Relaxed structures from a DFT study of an N vacancy near the interface of SiO2 on Si3N4

They can include metastable forms and reference structures, such as a clean host or a free molecule. Learned potentials proposed many of the starting structures, and made any amorphous part.

A periodic cell (H22N161O150Si194, net moment 1 μB), relaxed in HSE06:
527
Lattice="11.3 11.3 0 -11.3 11.3 0 0.0291 0.0511 25.4063" pbc="T T T"
O 6.345 10.051 0.214
O -4.97 10.164 0.179
N 1.766 6.47 0.346
Si 6.894 8.523 0.286
Si -4.438 8.63 0.252
Si -8.06 9.744 0.316
Si 3.246 9.662 0.33
O 10.486 10.564 0.327
N 1.816 17.776 0.349
O -2.281 5.893 0.361
O -0.886 10.623 0.371
O -2.389 17.202 0.409
N -0.567 19.14 0.414
N -0.591 7.89 0.454
Si -1.701 2.236 0.687
O 5.067 5.792 0.709
Si -1.659 13.641 0.716
N 4.21 8.278 0.838
N -7.095 8.374 0.819
O 5.004 17.216 0.795
O -0.259 2.943 0.939
N 1.683 9.257 0.88
O -0.183 14.291 0.939
Si -5.146 15.876 0.88
N 1.692 20.576 0.877
Si 1.11 2.024 1.052
N 3.815 11.073 1.111
N -7.48 11.155 1.105
Si 1.161 13.334 1.065
Si 6.133 16.087 1.083
N -3.028 3.077 1.299
Si 3.425 3.825 1.301
Si 5.54 10.845 1.325
Si -5.741 10.926 1.341
N -2.997 14.52 1.278
Si 3.486 15.125 1.333
Si -1.294 6.619 1.416
Si -1.294 17.914 1.403
N 6.268 12.294 1.642
N -6.277 14.716 1.605
O 2.494 2.556 1.685
N -4.962 12.333 1.738
O 2.572 13.83 1.686
N 5.096 14.797 1.726
N -4.671 7.962 1.835
N 9.251 12.154 1.823
N 6.638 7.8 1.86
Si 10.61 11.114 1.883
Si -0.716 11.185 1.916
N -2.031 12.303 1.884
N -0.1 5.509 2.011
Si 1.517 6.141 1.973
N -0.096 16.816 1.985
Si 1.526 17.433 1.964
Si 7.767 12.877 2.093
Si -3.509 13.069 2.14
N 0.657 0.877 2.209
N 0.672 12.2 2.22
N 2.72 4.974 2.338
N 2.708 16.254 2.334
N -4.188 5.275 2.433
Si 5.054 8.332 2.399
Si -6.263 8.417 2.385
Si 1.286 9.205 2.574
Si 1.312 20.492 2.572
Si 5.512 13.431 2.725
Si -5.812 13.478 2.722
Si -3.423 15.505 2.709
Si -3.276 3.88 2.809
N 5.227 9.978 2.83
N -6.091 10.051 2.834
N -0.314 21.06 2.85
N -2.154 7.106 2.901
H -1.041 9.088 2.948
N -0.331 9.805 2.858
Si -7.538 11.021 2.895
Si 3.78 10.966 2.904
N -2.116 18.413 2.917
H -1.019 20.338 2.949
Si -3.907 6.916 2.957
Si -3.849 18.121 3.038
N 1.458 7.552 3.081
N 1.484 18.842 3.071
N 7.066 13.83 3.422
N -4.314 14.084 3.373
Si -0.351 15.917 3.431
Si -0.33 4.617 3.461
H 3.631 6.818 3.505
N -8.918 10.187 3.511
N 2.38 10.172 3.518
H 3.633 18.169 3.463
N 4.315 12.526 3.641
N -7.004 12.573 3.641
N 0.865 3.423 3.741
N -1.819 3.842 3.742
N 4.404 7.43 3.713
N -6.897 7.478 3.688
N 0.855 14.731 3.737
N -1.871 15.203 3.665
Si 0.698 1.69 3.822
Si 2.37 4.237 3.845
Si 0.703 13.002 3.831
Si 2.365 15.533 3.845
H -1.578 1.877 4.105
H -1.576 13.179 4.085
N -0.845 1.275 4.443
Si -1.651 6.715 4.536
N -0.841 12.596 4.455
N -0.146 5.993 4.648
N -4.479 7.373 4.58
N 6.824 7.358 4.617
N -0.12 17.29 4.639
Si -1.617 18.015 4.564
N 2.404 5.662 4.731
Si 1.335 6.918 4.725
N 2.428 16.962 4.723
Si 1.355 18.212 4.716
N -9.352 12.439 4.9
N 1.952 12.438 4.901
N 3.421 3.523 4.99
N 3.423 14.81 4.98
N -2.867 5.552 5.115
Si -9.415 10.714 5.097
Si 1.885 10.714 5.098
Si 3.521 13.147 5.1
Si -7.79 13.16 5.108
N -2.842 16.865 5.144
Si -6.061 7.195 5.158
Si 5.24 7.183 5.187
H -3.969 13.826 5.186
H 7.413 13.753 5.205
Si -2.286 15.294 5.388
Si -2.277 4.018 5.46
N 0.317 10.41 5.671
N 0.318 21.709 5.672
N -2.042 7.777 5.845
Si -1.024 11.61 5.779
Si 10.276 11.606 5.779
Si -3.52 6.846 5.922
N -3.28 14.01 5.922
N -2.027 19.081 5.863
Si 3.297 4.982 5.962
N 4.86 5.649 6.037
N 8.058 14.006 5.962
Si 3.313 16.275 5.95
N 4.871 16.951 6.015
Si -3.501 18.146 5.958
N 1.853 7.691 6.214
N -8.237 10.139 6.238
N 3.066 10.136 6.237
N 1.862 18.991 6.204
N -2.386 10.679 6.269
N 8.914 10.68 6.277
H -0.398 16.171 6.279
H -0.463 5.002 6.371
H -5.759 10.665 6.417
H 5.546 10.658 6.427
N -6.241 8.267 6.548
N 5.058 8.265 6.564
N -1.104 15.506 6.574
N -1.134 4.3 6.658
N -7.135 12.831 6.684
N 4.174 12.826 6.68
Si -7.948 8.518 6.791
Si 3.348 8.517 6.8
Si -2.013 9.083 6.89
Si -2.005 20.389 6.904
Si -7.029 11.128 6.968
Si 4.274 11.124 6.971
N -0.572 0.849 7.315
N -0.574 12.144 7.317
N 2.273 5.163 7.373
N -4.303 6.551 7.396
Si 0.346 10.633 7.377
N 2.284 16.461 7.361
Si -5.513 16.561 7.447
Si 5.791 16.565 7.431
N -4.302 17.845 7.42
Si 0.353 21.939 7.377
Si -3.84 13.782 7.526
Si 7.465 13.784 7.552
Si 1.826 6.786 7.743
N -3.614 9.158 7.731
N 7.688 9.156 7.739
Si -3.33 10.893 7.74
Si 7.97 10.892 7.746
N -5.243 14.836 7.653
N 6.061 14.837 7.651
Si 1.834 18.085 7.731
Si -4.979 8.131 7.846
Si 6.321 8.13 7.86
N -0.549 9.278 7.948
N -4.515 12.165 7.906
N 6.787 12.165 7.915
N -0.542 20.588 7.953
N -9.672 11.508 8.139
N 1.626 11.499 8.137
Si -6.63 13.841 8.087
Si 4.675 13.839 8.083
Si -1.052 3.791 8.248
Si -1.044 15.075 8.19
N 0.581 3.155 8.276
N 3.161 7.684 8.328
N 0.592 14.448 8.256
N 3.166 18.986 8.319
Si 0.528 1.492 8.41
Si 0.532 12.787 8.406
N -2.376 2.71 8.507
N -2.378 14.006 8.475
Si 1.953 4.06 8.633
Si 1.958 15.357 8.62
N -7.091 10.84 8.694
N 4.208 10.839 8.697
N 4.902 16.839 8.847
N 4.898 5.535 8.862
N 0.579 6.947 8.94
N -8.039 14.384 8.881
N 3.266 14.383 8.875
N 0.59 18.251 8.93
N -2.43 11.162 9.177
N 8.87 11.158 9.183
Si -5.643 11.667 9.228
Si 5.656 11.665 9.233
Si 0.235 8.601 9.297
Si 0.246 19.902 9.294
Si 4.293 7.011 9.443
Si -8.71 10.969 9.429
Si 2.587 10.965 9.429
Si 4.297 18.313 9.434
N -5.685 8.144 9.458
N 5.611 8.143 9.467
N -1.077 16.155 9.529
N -1.083 4.856 9.591
Si -1.897 12.76 9.565
Si 9.405 12.752 9.579
H -6.031 16.281 9.624
H 5.271 16.28 9.606
N -6.213 13.153 9.705
N 5.09 13.152 9.705
N 1.687 9.544 9.861
N 1.693 20.846 9.86
N -0.216 1.258 9.967
N -0.216 12.565 9.962
H -1.951 16.178 10.032
H -1.93 4.831 10.138
N 1.705 4.83 10.164
Si 0.243 5.739 10.203
N 1.704 16.124 10.151
Si 0.241 17.032 10.177
N -4.836 10.647 10.289
N 6.462 10.645 10.294
Si -7.741 13.594 10.414
Si 3.56 13.593 10.409
Si -3.252 11.183 10.666
Si 8.047 11.176 10.673
N -8.897 12.291 10.664
N 2.402 12.293 10.66
Si -5.43 9.137 10.836
Si 5.866 9.136 10.843
N -0.398 8.68 10.888
N -0.392 19.978 10.884
N 3.859 6.491 11.035
H -2.503 7.039 11.041
N -2.86 12.88 10.964
N 8.439 12.872 10.975
N 3.86 17.789 11.025
H -2.502 18.342 11.019
Si 2.923 5.021 11.35
Si 2.922 16.319 11.338
Si 0.649 0.852 11.366
Si 0.646 12.157 11.364
Si 1.171 9.209 11.46
Si 1.175 20.507 11.458
N -7.635 14.775 11.708
N 3.669 14.776 11.701
N -0.133 6.253 11.839
Si -1.328 7.538 11.767
N -0.136 17.544 11.817
Si -1.327 18.833 11.753
O -4.247 8.746 11.913
O 7.05 8.741 11.917
N -6.825 9.166 11.907
N 4.473 9.168 11.912
N -2.595 10.763 12.22
N 8.707 10.754 12.225
Si -7.535 7.632 12.309
Si 3.762 7.635 12.316
N -10.351 10.671 12.268
N 0.948 10.675 12.267
N 2.036 8.015 12.397
N 2.038 19.309 12.39
Si -2.219 12.475 12.477
Si 9.084 12.465 12.484
N -0.512 1.586 12.589
N -0.515 12.893 12.588
O 2.23 5.418 12.778
O 2.227 16.712 12.766
Si 1.152 6.618 12.932
O -5.699 16.038 12.933
O 5.609 16.038 12.931
Si 1.148 17.911 12.917
Si -3.858 9.94 12.991
Si 7.442 9.934 12.995
N -5.209 11.061 13.023
N 6.093 11.057 13.026
Si 4.531 14.834 13.243
N -1.686 8.169 13.317
Si -6.681 10.236 13.307
Si 4.617 10.238 13.31
Si -6.776 14.833 13.25
N -1.69 19.457 13.306
H -1.119 8.986 13.514
O -8.03 11.114 13.508
O 3.269 11.118 13.51
H -1.121 20.273 13.504
O -5.894 13.539 13.585
O 5.412 13.539 13.578
N -6.638 7.051 13.744
O -3.261 12.944 13.656
O 8.043 12.937 13.662
N 4.657 7.052 13.75
Si -9.591 10.742 13.787
Si 1.707 10.746 13.787
Si -5.284 5.964 13.908
O -3.839 6.758 13.887
Si -4.79 12.445 13.944
Si 6.512 12.443 13.945
Si -5.291 17.261 13.911
O -3.844 18.05 13.887
Si 0.118 1.877 14.127
Si 0.116 13.181 14.128
O 1.177 3.086 14.196
O 1.182 14.384 14.194
O 0.84 6.889 14.512
Si -2.884 7.947 14.517
O 0.835 18.183 14.498
Si -2.885 19.237 14.511
O 3.594 3.733 14.607
N -3.725 9.447 14.641
N 7.576 9.439 14.642
O -10.36 11.869 14.612
O 0.935 11.871 14.611
O 3.6 15.031 14.601
O 1.519 9.43 14.672
O 1.516 20.724 14.667
N -6.443 9.545 14.891
N 4.857 9.545 14.892
O -1.048 2.14 15.19
Si -6.776 7.918 15.234
Si 4.523 7.919 15.24
O -1.044 13.449 15.197
O -5.088 5.168 15.317
O -5.1 16.463 15.319
Si 2.24 3.295 15.415
Si 2.247 14.591 15.41
Si 1.534 19.319 15.444
Si 1.536 8.028 15.454
O -4.901 11.833 15.457
O 6.399 11.83 15.458
Si -5.008 10.195 15.623
Si 6.294 10.192 15.621
O 3.055 7.634 15.825
O 3.053 18.926 15.811
O -2.178 19.055 15.95
O -2.184 7.772 15.96
O -8.878 13.184 16.246
O 2.428 13.18 16.243
O -5.665 7.401 16.323
O 5.636 7.398 16.326
O 1.528 4.375 16.447
O 1.541 15.673 16.442
Si -4.959 5.976 16.707
Si -4.962 17.27 16.708
Si -1.055 1.988 16.79
O -0.792 5.814 16.838
Si -1.042 13.287 16.797
O -0.787 17.098 16.836
O 0.833 8.251 16.882
O 0.834 19.541 16.874
Si -1.995 6.809 17.242
O -5.132 9.973 17.237
O 6.166 9.967 17.233
O -2.527 12.845 17.179
O 8.76 12.843 17.164
Si -1.993 18.092 17.231
O 0.096 0.976 17.275
O -3.471 6.117 17.337
O 0.104 12.266 17.271
O -3.47 17.403 17.327
Si 0.21 4.673 17.389
Si -9.6 12.202 17.373
Si 1.709 12.201 17.374
Si 0.228 15.969 17.39
O -0.728 3.378 17.502
O -9.328 10.58 17.479
O 1.984 10.579 17.489
O -0.701 14.668 17.519
O -5.815 16.425 17.745
O 5.487 16.425 17.737
Si 1.237 9.256 18.102
Si 1.228 20.554 18.092
O -6.598 14.091 18.391
O 4.704 14.098 18.387
Si 7.987 13.085 18.55
Si -5.443 10.773 18.618
Si 5.849 10.769 18.611
Si -3.306 13.091 18.56
O 7.295 14.549 18.597
O -4.006 14.552 18.593
O -1.634 7.53 18.663
O -0.183 9.7 18.75
O -4.44 12.001 18.714
O 6.851 11.998 18.707
O -9.017 12.868 18.731
O 2.286 12.877 18.731
Si -5.48 15.21 18.739
Si 5.824 15.216 18.737
O -1.636 18.815 18.651
O -0.198 20.993 18.729
O -6.898 11.463 18.765
O 4.397 11.466 18.756
O 0.596 5.078 18.889
O 0.627 16.387 18.883
Si -7.456 12.939 19.139
Si 3.849 12.945 19.135
O 2.117 8.399 19.19
O 2.11 19.709 19.186
Si -1.313 20.144 19.543
Si -1.303 8.856 19.561
O -2.236 12.813 19.729
O 9.063 12.787 19.709
O -2.717 9.592 19.793
O 8.569 9.571 19.783
O -5.24 9.845 19.937
O 6.044 9.833 19.924
O 3.854 6.565 20.219
O -5.542 15.925 20.178
O 5.766 15.945 20.17
O 3.856 17.882 20.215
Si 0.742 4.964 20.489
Si 2.516 7.466 20.474
Si 0.774 16.27 20.483
Si 2.521 18.784 20.474
O 1.847 3.808 20.72
O -7.375 13.401 20.683
O 3.946 13.404 20.679
O 1.878 15.114 20.723
O 1.321 6.435 20.904
Si 7.372 9.839 20.856
Si -3.911 9.857 20.869
O 1.335 17.744 20.908
O -0.684 20.046 21.049
Si 4.854 5.608 21.084
O -0.681 8.761 21.071
Si 4.86 16.927 21.079
Si 8.969 12.285 21.243
O -0.646 4.543 21.272
Si -2.31 12.304 21.262
O -0.61 15.839 21.265
Si 3.136 3.241 21.511
O -3.614 11.339 21.51
O 7.664 11.323 21.491
Si 3.166 14.545 21.514
O -1.041 11.374 21.627
O 10.232 11.355 21.622
O 2.875 8.443 21.725
O 2.877 19.773 21.718
O 4.003 4.536 21.957
O -5.492 6.55 21.978
O 5.816 6.518 21.986
O -4.021 8.727 22.024
O 7.258 8.714 22.015
O 8.955 13.707 22.022
O 4.025 15.846 21.957
O -2.309 13.724 22.052
Si -0.465 21.251 22.143
Si -0.442 9.971 22.158
Si -1.265 3.553 22.442
O -10.191 10.265 22.385
O 1.139 10.263 22.392
Si -1.206 14.858 22.448
O -8.647 13.773 22.822
O 2.7 13.769 22.826
Si -4.484 7.417 22.884
Si 6.831 7.394 22.875
O -0.027 2.681 22.98
Si -9.107 9.217 22.97
Si 2.196 9.186 22.978
O 0.028 13.974 22.974
O -3.209 6.497 23.289
O -3.159 17.809 23.259
O -1.145 9.492 23.528
O -1.185 20.744 23.497
Si 1.388 2.953 23.671
O -1.98 4.332 23.673
O 1.412 4.638 23.713
Si 1.435 14.237 23.683
O -1.864 15.678 23.686
O 1.264 8.134 23.795
O 1.468 15.916 23.751
O 1.289 19.45 23.796
O 3.663 6.528 24.013
O 3.687 17.84 24.013
O -8.075 9.84 24.069
O 3.245 9.767 24.084
Si -2.966 5.365 24.434
N 6.135 7.732 24.405
N -5.195 7.8 24.397
Si -2.936 16.66 24.392
Si 2.493 5.514 24.565
Si 2.553 16.8 24.587
H 9.503 13.11 24.719
H -1.758 13.183 24.759
O -4.363 15.964 24.802
O 1.469 1.899 24.901
O 1.512 13.185 24.913
O -4.372 4.764 25.021
Si 4.729 7.092 25.135
Si -6.591 7.164 25.144
Si -1.358 9.288 25.111
Si -1.341 20.542 25.086
O 3.269 4.226 25.166
O 3.36 15.53 25.192
O -2.869 8.86 25.331
Si 1.058 7.994 25.388
O 8.459 8.817 25.391
Si 1.095 19.292 25.386
